Relaxed structures from a DFT study of these cases:
- butylsilane adsorbed on bare TiN(100)
- the reaction SiH3(nBu) → SiH2(nBu)* + H* (SiH3(nBu) = butylsilane) on bare TiN(100)
- the reaction SiH3(nBu) → C4H11Si* + H* (by C-H scission, with the H going to the surface's N; SiH3(nBu) = butylsilane) on bare TiN(100)

They can include metastable forms and reference structures, such as a clean host or a free molecule. Learned potentials proposed many of the starting structures, and made any amorphous part.

A slab (C4H12N52SiTi52), relaxed in r2SCAN+rVV10 with the first 52 atoms held:
121
Lattice="10.77 0 0 0 10.77 0 0 0 27.5" pbc="T T F"
N 0 0 6
Ti 2.071 0.414 6
N 4.142 0.828 6
Ti 6.214 1.243 6
N 8.285 1.657 6
Ti 10.356 2.071 6
N 1.657 2.485 6
Ti 3.728 2.9 6
N 5.799 3.314 6
Ti 7.87 3.728 6
N 9.942 4.142 6
Ti 1.243 4.557 6
N 3.314 4.971 6
Ti 5.385 5.385 6
N 7.456 5.799 6
Ti 9.527 6.214 6
N 0.828 6.628 6
Ti 2.9 7.042 6
N 4.971 7.456 6
Ti 7.042 7.87 6
N 9.113 8.285 6
Ti 0.414 8.699 6
N 2.485 9.113 6
Ti 4.557 9.527 6
N 6.628 9.942 6
Ti 8.699 10.356 6
Ti 0 0 8.112
N 2.071 0.414 8.112
Ti 4.142 0.828 8.112
N 6.214 1.243 8.112
Ti 8.285 1.657 8.112
N 10.356 2.071 8.112
Ti 1.657 2.485 8.112
N 3.728 2.9 8.112
Ti 5.799 3.314 8.112
N 7.87 3.728 8.112
Ti 9.942 4.142 8.112
N 1.243 4.557 8.112
Ti 3.314 4.971 8.112
N 5.385 5.385 8.112
Ti 7.456 5.799 8.112
N 9.527 6.214 8.112
Ti 0.828 6.628 8.112
N 2.9 7.042 8.112
Ti 4.971 7.456 8.112
N 7.042 7.87 8.112
Ti 9.113 8.285 8.112
N 0.414 8.699 8.112
Ti 2.485 9.113 8.112
N 4.557 9.527 8.112
Ti 6.628 9.942 8.112
N 8.699 10.356 8.112
N 0.001 0 10.239
Ti 2.068 0.388 10.239
N 4.14 0.825 10.241
Ti 6.213 1.244 10.217
N 8.284 1.656 10.238
Ti 10.357 2.063 10.233
N 1.659 2.482 10.237
Ti 3.731 2.894 10.214
N 5.801 3.314 10.235
Ti 7.871 3.734 10.22
N 9.94 4.143 10.237
Ti 1.239 4.565 10.229
N 3.315 4.972 10.236
Ti 5.388 5.383 10.216
N 7.458 5.802 10.241
Ti 9.529 6.235 10.243
N 0.826 6.628 10.228
Ti 2.886 7.06 10.239
N 4.971 7.456 10.241
Ti 7.054 7.874 10.229
N 9.115 8.288 10.245
Ti 4.543 9.525 10.231
N 6.627 9.942 10.24
Ti 8.713 10.34 10.236
Ti 0.414 8.697 10.257
N 2.482 9.11 10.251
Ti 4.143 0.843 12.237
Ti 8.264 1.66 12.23
Ti 1.672 2.506 12.229
Ti 5.799 3.312 12.23
Ti 9.93 4.116 12.246
Ti 3.339 4.966 12.226
Ti 7.455 5.784 12.237
Ti 0.843 6.513 12.23
Ti 4.993 7.446 12.237
Ti 6.603 9.954 12.235
Ti 10.757 0.114 12.253
Ti 9.011 8.283 12.314
Ti 2.58 9.117 12.324
N 2.07 0.429 12.372
N 6.212 1.249 12.387
N 10.35 2.084 12.4
N 3.736 2.899 12.386
N 7.862 3.728 12.389
N 1.257 4.543 12.389
N 5.387 5.379 12.387
N 9.53 6.203 12.375
N 2.906 7.023 12.372
N 7.03 7.866 12.409
N 0.412 8.687 12.406
N 4.565 9.532 12.41
N 8.691 10.376 12.362
H 9.505 8.503 14.157
Si 0.379 8.749 14.163
H 2.017 9.033 14.198
H 1.114 6.428 14.636
H 0.131 10.17 14.653
H 0.469 4.267 14.804
H 9.468 4.1 14.878
H 9.315 6.572 15.162
C 0.604 7.199 15.249
C 10.39 4.124 15.477
H 10.498 3.138 15.933
C 10.12 6.622 15.903
H 1.365 7.445 15.999
C 10.302 5.234 16.52
H 9.779 7.323 16.67
H 0.428 5.22 17.15
H 9.455 5.029 17.183

A slab (C4H12N52SiTi52), relaxed in r2SCAN+rVV10 with the first 52 atoms held:
121
Lattice="10.77 0 0 0 10.77 0 0 0 27.5" pbc="T T F"
N 0 0 6
Ti 2.071 0.414 6
N 4.142 0.828 6
Ti 6.214 1.243 6
N 8.285 1.657 6
Ti 10.356 2.071 6
N 1.657 2.485 6
Ti 3.728 2.9 6
N 5.799 3.314 6
Ti 7.87 3.728 6
N 9.942 4.142 6
Ti 1.243 4.557 6
N 3.314 4.971 6
Ti 5.385 5.385 6
N 7.456 5.799 6
Ti 9.527 6.214 6
N 0.828 6.628 6
Ti 2.9 7.042 6
N 4.971 7.456 6
Ti 7.042 7.87 6
N 9.113 8.285 6
Ti 0.414 8.699 6
N 2.485 9.113 6
Ti 4.557 9.527 6
N 6.628 9.942 6
Ti 8.699 10.356 6
Ti 0 0 8.112
N 2.071 0.414 8.112
Ti 4.142 0.828 8.112
N 6.214 1.243 8.112
Ti 8.285 1.657 8.112
N 10.356 2.071 8.112
Ti 1.657 2.485 8.112
N 3.728 2.9 8.112
Ti 5.799 3.314 8.112
N 7.87 3.728 8.112
Ti 9.942 4.142 8.112
N 1.243 4.557 8.112
Ti 3.314 4.971 8.112
N 5.385 5.385 8.112
Ti 7.456 5.799 8.112
N 9.527 6.214 8.112
Ti 0.828 6.628 8.112
N 2.9 7.042 8.112
Ti 4.971 7.456 8.112
N 7.042 7.87 8.112
Ti 9.113 8.285 8.112
N 0.414 8.699 8.112
Ti 2.485 9.113 8.112
N 4.557 9.527 8.112
Ti 6.628 9.942 8.112
N 8.699 10.356 8.112
N 0 0.001 10.24
Ti 2.069 0.402 10.242
N 4.142 0.828 10.237
Ti 6.213 1.244 10.232
N 8.286 1.656 10.243
Ti 10.357 2.065 10.232
N 1.658 2.485 10.238
Ti 3.732 2.895 10.228
N 5.8 3.313 10.239
Ti 7.868 3.727 10.23
N 9.941 4.142 10.241
Ti 1.242 4.559 10.221
N 3.313 4.973 10.24
Ti 5.385 5.382 10.229
N 7.456 5.799 10.241
Ti 9.526 6.215 10.225
N 0.828 6.63 10.242
Ti 2.897 7.055 10.234
N 4.969 7.457 10.243
Ti 7.039 7.87 10.223
N 9.114 8.286 10.243
Ti 0.423 8.708 10.24
N 2.486 9.113 10.231
Ti 4.545 9.53 10.238
N 6.627 9.942 10.244
Ti 8.707 10.357 10.232
Ti 4.146 0.832 12.239
Ti 8.287 1.657 12.238
Ti 1.653 2.494 12.227
Ti 5.797 3.314 12.244
Ti 9.94 4.142 12.236
Ti 3.311 4.976 12.232
Ti 7.457 5.798 12.237
Ti 0.826 6.622 12.235
Ti 4.972 7.455 12.239
Ti 9.108 8.283 12.236
Ti 6.63 9.939 12.237
Ti 0.002 0.001 12.263
Ti 2.484 9.113 12.263
N 2.08 0.427 12.373
N 6.217 1.241 12.389
N 10.356 2.077 12.394
N 3.726 2.905 12.375
N 7.871 3.728 12.395
N 1.242 4.557 12.393
N 5.383 5.386 12.395
N 9.525 6.212 12.392
N 2.899 7.034 12.39
N 7.042 7.869 12.393
N 0.405 8.689 12.382
N 4.564 9.528 12.393
N 8.697 10.354 12.399
H 2.359 9.107 14.387
H 0.409 10.727 14.525
H 4.196 0.546 14.787
H 3.046 1.884 14.776
H 6.089 2.303 14.848
H 4.917 3.633 14.94
Si 1.483 9.972 15.24
C 3.588 1.199 15.437
C 5.478 2.901 15.532
H 0.78 9.026 16.146
C 2.601 0.336 16.228
H 6.155 3.455 16.185
C 4.528 2.009 16.325
H 1.973 0.975 16.86
H 3.154 10.457 16.919
H 5.105 1.323 16.955
H 3.928 2.621 17.008

A slab (C4H12N52SiTi52), relaxed in r2SCAN+rVV10 with the first 52 atoms held:
121
Lattice="10.77 0 0 0 10.77 0 0 0 27.5" pbc="T T F"
N 0 0 6
Ti 2.071 0.414 6
N 4.142 0.828 6
Ti 6.214 1.243 6
N 8.285 1.657 6
Ti 10.356 2.071 6
N 1.657 2.485 6
Ti 3.728 2.9 6
N 5.799 3.314 6
Ti 7.87 3.728 6
N 9.942 4.142 6
Ti 1.243 4.557 6
N 3.314 4.971 6
Ti 5.385 5.385 6
N 7.456 5.799 6
Ti 9.527 6.214 6
N 0.828 6.628 6
Ti 2.9 7.042 6
N 4.971 7.456 6
Ti 7.042 7.87 6
N 9.113 8.285 6
Ti 0.414 8.699 6
N 2.485 9.113 6
Ti 4.557 9.527 6
N 6.628 9.942 6
Ti 8.699 10.356 6
Ti 0 0 8.112
N 2.071 0.414 8.112
Ti 4.142 0.828 8.112
N 6.214 1.243 8.112
Ti 8.285 1.657 8.112
N 10.356 2.071 8.112
Ti 1.657 2.485 8.112
N 3.728 2.9 8.112
Ti 5.799 3.314 8.112
N 7.87 3.728 8.112
Ti 9.942 4.142 8.112
N 1.243 4.557 8.112
Ti 3.314 4.971 8.112
N 5.385 5.385 8.112
Ti 7.456 5.799 8.112
N 9.527 6.214 8.112
Ti 0.828 6.628 8.112
N 2.9 7.042 8.112
Ti 4.971 7.456 8.112
N 7.042 7.87 8.112
Ti 9.113 8.285 8.112
N 0.414 8.699 8.112
Ti 2.485 9.113 8.112
N 4.557 9.527 8.112
Ti 6.628 9.942 8.112
N 8.699 10.356 8.112
Ti 2.054 0.4 10.237
N 4.14 0.828 10.238
Ti 6.217 1.245 10.216
N 8.287 1.656 10.24
Ti 10.359 2.059 10.229
N 1.657 2.487 10.24
Ti 3.73 2.899 10.217
N 5.799 3.314 10.235
Ti 7.869 3.727 10.216
N 9.942 4.142 10.241
Ti 1.24 4.57 10.231
N 3.311 4.972 10.24
Ti 5.38 5.382 10.215
N 7.458 5.798 10.236
Ti 9.546 6.226 10.239
Ti 2.873 7.045 10.239
N 4.968 7.454 10.238
Ti 7.051 7.872 10.228
N 9.114 8.286 10.229
N 2.485 9.112 10.239
Ti 4.545 9.525 10.231
N 6.629 9.943 10.237
Ti 8.724 10.353 10.24
N 0.004 10.768 10.245
N 0.826 6.631 10.25
Ti 0.415 8.7 10.258
Ti 4.145 0.848 12.231
Ti 8.269 1.659 12.235
Ti 1.669 2.51 12.236
Ti 5.798 3.313 12.231
Ti 9.931 4.119 12.236
Ti 3.329 4.97 12.237
Ti 7.45 5.775 12.227
Ti 4.994 7.443 12.232
Ti 8.997 8.266 12.232
Ti 6.602 9.955 12.233
Ti 10.768 0.102 12.314
Ti 0.836 6.532 12.324
Ti 2.6 9.126 12.256
N 2.09 0.422 12.364
N 6.214 1.249 12.387
N 10.35 2.083 12.409
N 3.734 2.902 12.386
N 7.864 3.725 12.387
N 1.248 4.547 12.41
N 5.385 5.377 12.386
N 9.51 6.206 12.371
N 2.915 7.043 12.37
N 7.028 7.86 12.397
N 0.401 8.7 12.406
N 4.571 9.534 12.404
N 8.685 10.353 12.368
H 0.776 7.095 14.196
Si 0.475 8.735 14.163
H 0.206 10.371 14.173
H 9.066 7.731 14.638
H 1.909 8.989 14.616
H 8.911 10.422 14.917
H 7.006 8.769 15.016
C 9.691 8.436 15.221
H 6.586 0.452 15.318
C 8.856 9.633 15.674
C 7.385 9.294 15.904
H 10.005 7.81 16.065
C 6.535 10.531 16.166
H 5.486 10.274 16.322
H 9.287 10.061 16.585
H 7.287 8.584 16.733
H 6.884 0.301 17.049

A slab (C4H12N52SiTi52), relaxed in r2SCAN+rVV10 with the first 52 atoms held:
121
Lattice="10.77 0 0 0 10.77 0 0 0 27.5" pbc="T T F"
N 0 0 6
Ti 2.071 0.414 6
N 4.142 0.828 6
Ti 6.214 1.243 6
N 8.285 1.657 6
Ti 10.356 2.071 6
N 1.657 2.485 6
Ti 3.728 2.9 6
N 5.799 3.314 6
Ti 7.87 3.728 6
N 9.942 4.142 6
Ti 1.243 4.557 6
N 3.314 4.971 6
Ti 5.385 5.385 6
N 7.456 5.799 6
Ti 9.527 6.214 6
N 0.828 6.628 6
Ti 2.9 7.042 6
N 4.971 7.456 6
Ti 7.042 7.87 6
N 9.113 8.285 6
Ti 0.414 8.699 6
N 2.485 9.113 6
Ti 4.557 9.527 6
N 6.628 9.942 6
Ti 8.699 10.356 6
Ti 0 0 8.112
N 2.071 0.414 8.112
Ti 4.142 0.828 8.112
N 6.214 1.243 8.112
Ti 8.285 1.657 8.112
N 10.356 2.071 8.112
Ti 1.657 2.485 8.112
N 3.728 2.9 8.112
Ti 5.799 3.314 8.112
N 7.87 3.728 8.112
Ti 9.942 4.142 8.112
N 1.243 4.557 8.112
Ti 3.314 4.971 8.112
N 5.385 5.385 8.112
Ti 7.456 5.799 8.112
N 9.527 6.214 8.112
Ti 0.828 6.628 8.112
N 2.9 7.042 8.112
Ti 4.971 7.456 8.112
N 7.042 7.87 8.112
Ti 9.113 8.285 8.112
N 0.414 8.699 8.112
Ti 2.485 9.113 8.112
N 4.557 9.527 8.112
Ti 6.628 9.942 8.112
N 8.699 10.356 8.112
N 0 0 10.24
Ti 2.071 0.419 10.228
N 4.142 0.83 10.238
Ti 6.21 1.251 10.235
N 8.282 1.658 10.242
Ti 10.354 2.072 10.227
N 1.658 2.486 10.236
Ti 3.734 2.91 10.245
N 5.799 3.314 10.236
Ti 7.859 3.727 10.234
N 9.941 4.143 10.241
Ti 1.255 4.557 10.236
N 3.314 4.971 10.236
Ti 5.378 5.375 10.239
N 7.455 5.798 10.243
Ti 9.529 6.213 10.224
N 0.83 6.626 10.243
Ti 2.902 7.032 10.235
N 4.971 7.454 10.243
Ti 7.043 7.868 10.225
N 9.113 8.284 10.241
Ti 0.415 8.698 10.226
N 2.486 9.112 10.242
Ti 4.557 9.527 10.223
N 6.627 9.943 10.242
Ti 8.698 10.356 10.227
Ti 4.142 0.817 12.23
Ti 8.286 1.656 12.238
Ti 1.645 2.484 12.233
Ti 9.937 4.145 12.234
Ti 7.46 5.802 12.237
Ti 0.827 6.628 12.239
Ti 4.972 7.462 12.237
Ti 9.113 8.285 12.236
Ti 2.484 9.109 12.237
Ti 6.629 9.942 12.236
Ti -0.001 10.768 12.236
Ti 5.802 3.315 12.267
Ti 3.317 4.97 12.269
N 2.07 0.412 12.391
N 6.213 1.235 12.393
N 10.354 2.07 12.387
N 3.72 2.888 12.38
N 7.876 3.73 12.395
N 1.235 4.556 12.389
N 5.393 5.396 12.375
N 9.528 6.215 12.392
N 2.899 7.049 12.394
N 7.044 7.872 12.392
N 0.414 8.699 12.393
N 4.556 9.526 12.393
N 8.699 10.355 12.393
H 3.48 4.794 14.432
H 5.596 3.406 14.463
H 1.423 3.015 14.687
H 3.441 1.443 14.802
H 1.08 0.574 15.07
H 9.852 2.124 15.074
Si 4.294 3.742 15.129
C 3.265 2.232 15.543
C 1.764 2.528 15.617
C 0.907 1.294 15.88
C 10.195 1.627 15.986
H 9.589 0.729 16.124
H 1.57 3.278 16.395
H 4.706 4.431 16.386
H 3.612 1.832 16.503
H 1.252 0.806 16.799
H 10.001 2.296 16.827

A slab (C4H12N52SiTi52), relaxed in r2SCAN+rVV10 with the first 52 atoms held:
121
Lattice="10.77 0 0 0 10.77 0 0 0 27.5" pbc="T T F"
N 0 0 6
Ti 2.071 0.414 6
N 4.142 0.828 6
Ti 6.214 1.243 6
N 8.285 1.657 6
Ti 10.356 2.071 6
N 1.657 2.485 6
Ti 3.728 2.9 6
N 5.799 3.314 6
Ti 7.87 3.728 6
N 9.942 4.142 6
Ti 1.243 4.557 6
N 3.314 4.971 6
Ti 5.385 5.385 6
N 7.456 5.799 6
Ti 9.527 6.214 6
N 0.828 6.628 6
Ti 2.9 7.042 6
N 4.971 7.456 6
Ti 7.042 7.87 6
N 9.113 8.285 6
Ti 0.414 8.699 6
N 2.485 9.113 6
Ti 4.557 9.527 6
N 6.628 9.942 6
Ti 8.699 10.356 6
Ti 0 0 8.112
N 2.071 0.414 8.112
Ti 4.142 0.828 8.112
N 6.214 1.243 8.112
Ti 8.285 1.657 8.112
N 10.356 2.071 8.112
Ti 1.657 2.485 8.112
N 3.728 2.9 8.112
Ti 5.799 3.314 8.112
N 7.87 3.728 8.112
Ti 9.942 4.142 8.112
N 1.243 4.557 8.112
Ti 3.314 4.971 8.112
N 5.385 5.385 8.112
Ti 7.456 5.799 8.112
N 9.527 6.214 8.112
Ti 0.828 6.628 8.112
N 2.9 7.042 8.112
Ti 4.971 7.456 8.112
N 7.042 7.87 8.112
Ti 9.113 8.285 8.112
N 0.414 8.699 8.112
Ti 2.485 9.113 8.112
N 4.557 9.527 8.112
Ti 6.628 9.942 8.112
N 8.699 10.356 8.112
N 0.001 -0.001 10.239
Ti 2.068 0.402 10.243
N 4.142 0.827 10.238
Ti 6.213 1.243 10.231
N 8.286 1.656 10.242
Ti 10.357 2.062 10.232
N 1.658 2.484 10.238
Ti 3.732 2.894 10.227
N 5.8 3.313 10.239
Ti 7.869 3.727 10.229
N 9.942 4.14 10.241
Ti 1.243 4.559 10.221
N 3.313 4.972 10.241
Ti 5.386 5.381 10.229
N 7.456 5.799 10.241
Ti 9.526 6.215 10.225
N 0.827 6.63 10.242
Ti 2.897 7.054 10.234
N 4.969 7.456 10.244
Ti 7.039 7.87 10.224
N 9.115 8.285 10.244
Ti 0.424 8.708 10.242
N 2.487 9.113 10.23
Ti 4.545 9.529 10.238
N 6.628 9.941 10.243
Ti 8.709 10.356 10.232
Ti 4.147 0.832 12.24
Ti 8.286 1.656 12.237
Ti 1.654 2.494 12.227
Ti 5.798 3.314 12.243
Ti 9.94 4.14 12.236
Ti 3.312 4.975 12.233
Ti 7.457 5.797 12.236
Ti 0.826 6.621 12.236
Ti 4.973 7.454 12.239
Ti 9.109 8.283 12.238
Ti 6.629 9.939 12.236
Ti 0.005 0 12.264
Ti 2.484 9.112 12.266
N 2.08 0.428 12.374
N 6.217 1.241 12.389
N 10.356 2.077 12.393
N 3.727 2.905 12.377
N 7.871 3.727 12.394
N 1.242 4.556 12.393
N 5.384 5.385 12.395
N 9.525 6.211 12.392
N 2.9 7.033 12.389
N 7.042 7.869 12.392
N 0.405 8.688 12.384
N 4.565 9.527 12.393
N 8.696 10.353 12.395
H 2.364 9.097 14.369
H 0.398 10.719 14.511
H 4.206 0.52 14.804
H 3.057 1.858 14.766
H 6.117 2.263 14.918
H 4.943 3.594 14.951
Si 1.475 9.957 15.215
C 3.586 1.175 15.44
C 5.483 2.87 15.572
H 0.772 9 16.11
C 2.584 0.316 16.217
H 6.136 3.432 16.242
C 4.507 1.989 16.345
H 1.95 0.959 16.839
H 3.126 10.437 16.916
H 5.063 1.305 16.996
H 3.892 2.609 17.006

A slab (C4H12N52SiTi52), relaxed in r2SCAN+rVV10 with the first 52 atoms held:
121
Lattice="10.77 0 0 0 10.77 0 0 0 27.5" pbc="T T F"
N 0 0 6
Ti 2.071 0.414 6
N 4.142 0.828 6
Ti 6.214 1.243 6
N 8.285 1.657 6
Ti 10.356 2.071 6
N 1.657 2.485 6
Ti 3.728 2.9 6
N 5.799 3.314 6
Ti 7.87 3.728 6
N 9.942 4.142 6
Ti 1.243 4.557 6
N 3.314 4.971 6
Ti 5.385 5.385 6
N 7.456 5.799 6
Ti 9.527 6.214 6
N 0.828 6.628 6
Ti 2.9 7.042 6
N 4.971 7.456 6
Ti 7.042 7.87 6
N 9.113 8.285 6
Ti 0.414 8.699 6
N 2.485 9.113 6
Ti 4.557 9.527 6
N 6.628 9.942 6
Ti 8.699 10.356 6
Ti 0 0 8.112
N 2.071 0.414 8.112
Ti 4.142 0.828 8.112
N 6.214 1.243 8.112
Ti 8.285 1.657 8.112
N 10.356 2.071 8.112
Ti 1.657 2.485 8.112
N 3.728 2.9 8.112
Ti 5.799 3.314 8.112
N 7.87 3.728 8.112
Ti 9.942 4.142 8.112
N 1.243 4.557 8.112
Ti 3.314 4.971 8.112
N 5.385 5.385 8.112
Ti 7.456 5.799 8.112
N 9.527 6.214 8.112
Ti 0.828 6.628 8.112
N 2.9 7.042 8.112
Ti 4.971 7.456 8.112
N 7.042 7.87 8.112
Ti 9.113 8.285 8.112
N 0.414 8.699 8.112
Ti 2.485 9.113 8.112
N 4.557 9.527 8.112
Ti 6.628 9.942 8.112
N 8.699 10.356 8.112
Ti 2.065 0.386 10.238
N 4.14 0.825 10.24
Ti 6.214 1.242 10.216
N 8.284 1.654 10.237
Ti 10.358 2.055 10.231
N 1.659 2.482 10.236
Ti 3.731 2.894 10.215
N 5.799 3.314 10.234
Ti 7.865 3.734 10.213
N 9.939 4.142 10.233
Ti 1.243 4.568 10.222
N 3.316 4.973 10.233
Ti 5.386 5.385 10.216
N 7.458 5.803 10.241
Ti 9.53 6.242 10.24
N 0.826 6.63 10.236
Ti 2.884 7.062 10.243
N 4.971 7.457 10.242
Ti 7.057 7.875 10.233
Ti 4.541 9.524 10.232
N 6.628 9.941 10.241
Ti 8.718 10.337 10.239
N 0.002 10.767 10.233
N 9.117 8.289 10.251
Ti 0.415 8.697 10.277
N 2.482 9.111 10.251
Ti 4.144 0.844 12.235
Ti 8.263 1.661 12.228
Ti 1.67 2.508 12.227
Ti 5.8 3.312 12.229
Ti 9.926 4.113 12.222
Ti 3.34 4.963 12.223
Ti 7.455 5.783 12.236
Ti 0.846 6.504 12.243
Ti 4.994 7.446 12.238
Ti 6.605 9.953 12.235
Ti 10.753 0.117 12.261
Ti 9.023 8.279 12.329
Ti 2.575 9.125 12.328
N 2.073 0.436 12.355
N 6.212 1.249 12.386
N 10.348 2.09 12.4
N 3.735 2.9 12.387
N 7.863 3.727 12.384
N 1.251 4.537 12.376
N 5.388 5.379 12.386
N 9.526 6.194 12.375
N 2.909 7.023 12.377
N 7.032 7.866 12.411
N 4.566 9.533 12.41
N 8.687 10.376 12.356
N 0.419 8.673 12.452
H 9.516 8.55 14.187
Si 0.368 8.94 14.201
H 2.016 9.194 14.186
H 0.073 10.428 14.422
H 0.012 6.047 14.639
H 1.762 6.381 14.626
H 0.481 3.609 15.287
H 2.213 3.936 15.263
C 0.857 6.395 15.255
C 0.588 7.829 15.713
C 1.317 3.975 15.891
H 10.449 7.861 16.322
H 1.427 8.193 16.314
C 1.058 5.392 16.389
H 1.459 3.279 16.719
H 0.171 5.405 17.031
H 1.894 5.727 17.012

A slab (C4H12N52SiTi52), relaxed in r2SCAN+rVV10 with the first 52 atoms held:
121
Lattice="10.77 0 0 0 10.77 0 0 0 27.5" pbc="T T F"
N 0 0 6
Ti 2.071 0.414 6
N 4.142 0.828 6
Ti 6.214 1.243 6
N 8.285 1.657 6
Ti 10.356 2.071 6
N 1.657 2.485 6
Ti 3.728 2.9 6
N 5.799 3.314 6
Ti 7.87 3.728 6
N 9.942 4.142 6
Ti 1.243 4.557 6
N 3.314 4.971 6
Ti 5.385 5.385 6
N 7.456 5.799 6
Ti 9.527 6.214 6
N 0.828 6.628 6
Ti 2.9 7.042 6
N 4.971 7.456 6
Ti 7.042 7.87 6
N 9.113 8.285 6
Ti 0.414 8.699 6
N 2.485 9.113 6
Ti 4.557 9.527 6
N 6.628 9.942 6
Ti 8.699 10.356 6
Ti 0 0 8.112
N 2.071 0.414 8.112
Ti 4.142 0.828 8.112
N 6.214 1.243 8.112
Ti 8.285 1.657 8.112
N 10.356 2.071 8.112
Ti 1.657 2.485 8.112
N 3.728 2.9 8.112
Ti 5.799 3.314 8.112
N 7.87 3.728 8.112
Ti 9.942 4.142 8.112
N 1.243 4.557 8.112
Ti 3.314 4.971 8.112
N 5.385 5.385 8.112
Ti 7.456 5.799 8.112
N 9.527 6.214 8.112
Ti 0.828 6.628 8.112
N 2.9 7.042 8.112
Ti 4.971 7.456 8.112
N 7.042 7.87 8.112
Ti 9.113 8.285 8.112
N 0.414 8.699 8.112
Ti 2.485 9.113 8.112
N 4.557 9.527 8.112
Ti 6.628 9.942 8.112
N 8.699 10.356 8.112
Ti 2.067 0.39 10.236
N 4.144 0.831 10.236
Ti 6.219 1.243 10.209
N 8.287 1.654 10.234
Ti 10.355 2.063 10.226
N 1.658 2.484 10.233
Ti 3.73 2.906 10.22
N 5.802 3.315 10.231
Ti 7.871 3.731 10.209
N 9.938 4.14 10.23
Ti 1.237 4.576 10.217
N 3.31 4.975 10.237
Ti 5.38 5.386 10.219
N 7.461 5.8 10.235
Ti 9.548 6.234 10.235
Ti 2.867 7.052 10.244
N 4.964 7.454 10.239
Ti 7.048 7.872 10.232
N 9.117 8.286 10.239
Ti 0.424 8.685 10.249
N 2.485 9.112 10.247
Ti 4.545 9.52 10.223
N 6.629 9.942 10.234
Ti 8.716 10.342 10.228
N 0.003 10.766 10.244
N 0.825 6.627 10.268
Ti 4.162 0.868 12.232
Ti 8.268 1.657 12.229
Ti 1.66 2.478 12.224
Ti 5.82 3.312 12.227
Ti 9.919 4.09 12.238
Ti 3.353 4.874 12.224
Ti 7.471 5.78 12.229
Ti 5.076 7.456 12.227
Ti 6.612 9.962 12.229
Ti 10.741 0.104 12.271
Ti 9.007 8.298 12.307
N 0.413 8.713 12.338
Ti 2.567 9.247 12.305
N 2.076 0.438 12.383
N 6.219 1.249 12.383
N 10.346 2.079 12.403
N 3.741 2.894 12.398
N 7.863 3.721 12.381
N 1.254 4.536 12.376
N 5.387 5.377 12.385
N 9.509 6.186 12.366
Ti 0.723 6.467 12.39
N 7.038 7.87 12.416
N 4.571 9.537 12.4
N 8.69 10.376 12.358
N 2.939 7.02 12.475
H 2.752 7.097 13.483
H 9.509 8.468 14.144
Si 0.39 8.675 14.111
H 2.045 9.039 14.151
H 10.595 4.318 14.463
H 0.134 10.161 14.481
C 0.67 6.958 14.689
H 9.375 6.468 15.05
H 1.649 6.839 15.173
C 10.49 4.697 15.492
C 10.357 6.218 15.467
H 8.382 4.233 15.664
H 0.666 4.414 15.969
H 9.443 2.92 16.186
C 9.321 4.005 16.177
H 10.331 6.553 16.514
H 9.22 4.34 17.212
